Relaxed structures from a DFT study of the reaction AsH3(g) → AsH2* + H* (dissociative adsorption) at the two atoms of one dimer (bare Si and bare Si) on clean Si(001)-2×1, with one Ge atom in the nearest like top site that isn't bonded to the site

They can include metastable forms and reference structures, such as a clean host or a free molecule. Learned potentials proposed many of the starting structures, and made any amorphous part.

A slab (AsGeH35Si111), relaxed in r2SCAN+rVV10 with the first 64 atoms held:
148
Lattice="15.3748 0 0 0 15.3748 0 0 0 25" pbc="T T F"
H 1.922 0.789 6
H 5.766 0.789 6
H 9.609 0.789 6
H 13.453 0.789 6
H 1.922 3.055 6
H 5.766 3.055 6
H 9.609 3.055 6
H 13.453 3.055 6
H 1.922 4.633 6
H 5.766 4.633 6
H 9.609 4.633 6
H 13.453 4.633 6
H 1.922 6.899 6
H 5.766 6.899 6
H 9.609 6.899 6
H 13.453 6.899 6
H 1.922 8.476 6
H 5.766 8.476 6
H 9.609 8.476 6
H 13.453 8.476 6
H 1.922 10.742 6
H 5.766 10.742 6
H 9.609 10.742 6
H 13.453 10.742 6
H 1.922 12.32 6
H 5.766 12.32 6
H 9.609 12.32 6
H 13.453 12.32 6
H 1.922 14.586 6
H 5.766 14.586 6
H 9.609 14.586 6
H 13.453 14.586 6
Si 1.922 1.922 6.968
Si 5.766 1.922 6.968
Si 9.609 1.922 6.968
Si 13.453 1.922 6.968
Si 1.922 5.766 6.968
Si 5.766 5.766 6.968
Si 9.609 5.766 6.968
Si 13.453 5.766 6.968
Si 1.922 9.609 6.968
Si 5.766 9.609 6.968
Si 9.609 9.609 6.968
Si 13.453 9.609 6.968
Si 1.922 13.453 6.968
Si 5.766 13.453 6.968
Si 9.609 13.453 6.968
Si 13.453 13.453 6.968
Si 0 1.922 8.327
Si 3.844 1.922 8.327
Si 7.687 1.922 8.327
Si 11.531 1.922 8.327
Si 0 5.766 8.327
Si 3.844 5.766 8.327
Si 7.687 5.766 8.327
Si 11.531 5.766 8.327
Si 0 9.609 8.327
Si 3.844 9.609 8.327
Si 7.687 9.609 8.327
Si 11.531 9.609 8.327
Si 0 13.453 8.327
Si 3.844 13.453 8.327
Si 7.687 13.453 8.327
Si 11.531 13.453 8.327
Si 7.671 0.003 9.687
Si 11.586 0.001 9.687
Si 15.359 -0.001 9.685
Si 3.864 3.844 9.686
Si 7.626 3.844 9.683
Si 11.548 3.844 9.683
Si 15.312 3.844 9.679
Si 3.909 7.689 9.683
Si 7.671 7.684 9.688
Si 11.586 7.686 9.687
Si 15.358 7.688 9.685
Si 3.863 11.531 9.685
Si 7.621 11.531 9.678
Si 11.545 11.531 9.682
Si 15.31 11.531 9.678
Si 3.909 15.373 9.683
Si 1.954 -0.001 10.942
Si 1.892 3.844 10.937
Si 9.582 3.843 10.941
Si 1.954 7.688 10.942
Si 1.89 11.531 10.934
Si 9.575 11.531 10.933
Si 9.633 0.009 10.956
Si 9.633 7.678 10.957
Si 13.48 -0.001 11.136
Si 5.741 3.843 11.145
Si 13.427 3.843 11.135
Si 5.794 7.691 11.144
Si 13.48 7.688 11.136
Si 5.739 11.531 11.143
Si 13.425 11.531 11.133
Si 5.794 15.37 11.144
Si 1.923 1.923 12.266
Si 9.604 1.937 12.285
Si 1.924 5.764 12.266
Si 9.605 5.751 12.284
Si 1.923 9.614 12.266
Si 9.603 9.609 12.259
Si 1.923 13.448 12.266
Si 9.603 13.453 12.258
Si 5.773 1.918 12.549
Si 13.457 1.923 12.541
Si 5.774 5.769 12.55
Si 13.457 5.764 12.541
Si 13.448 9.611 12.541
Si 13.448 13.451 12.541
Si 5.781 9.614 12.555
Si 5.781 13.448 12.556
Si 3.742 1.818 13.798
Si 11.44 1.826 13.805
Si 0.106 2.031 13.798
Si 7.789 2.022 13.819
Si 0.106 5.653 13.799
Si 7.79 5.664 13.819
Si 3.742 5.872 13.798
Si 11.44 5.862 13.805
Si 3.743 9.51 13.801
Si 11.402 9.522 13.756
Si 0.101 9.715 13.793
Si 7.808 9.74 13.817
Si 0.1 13.345 13.793
Si 7.809 13.321 13.817
Si 11.402 13.542 13.755
Si 3.742 13.554 13.801
Si 0.985 -0.001 14.528
Si 2.854 3.845 14.535
Si 0.986 7.686 14.528
Si 8.681 7.699 14.51
Si 2.856 11.532 14.549
Si 8.681 15.361 14.509
Si 10.566 3.844 14.569
Si 10.661 11.532 14.753
Si 3.206 0 15.247
Si 3.207 7.69 15.247
Si 10.904 7.703 15.22
Si 10.904 15.36 15.22
Si 0.629 3.842 15.262
Si 0.616 11.53 15.258
Si 8.311 11.53 15.332
Ge 8.271 3.843 15.415
H 13.395 11.535 16.652
As 11.895 11.533 16.835
H 11.707 10.374 17.767
H 11.703 12.689 17.769
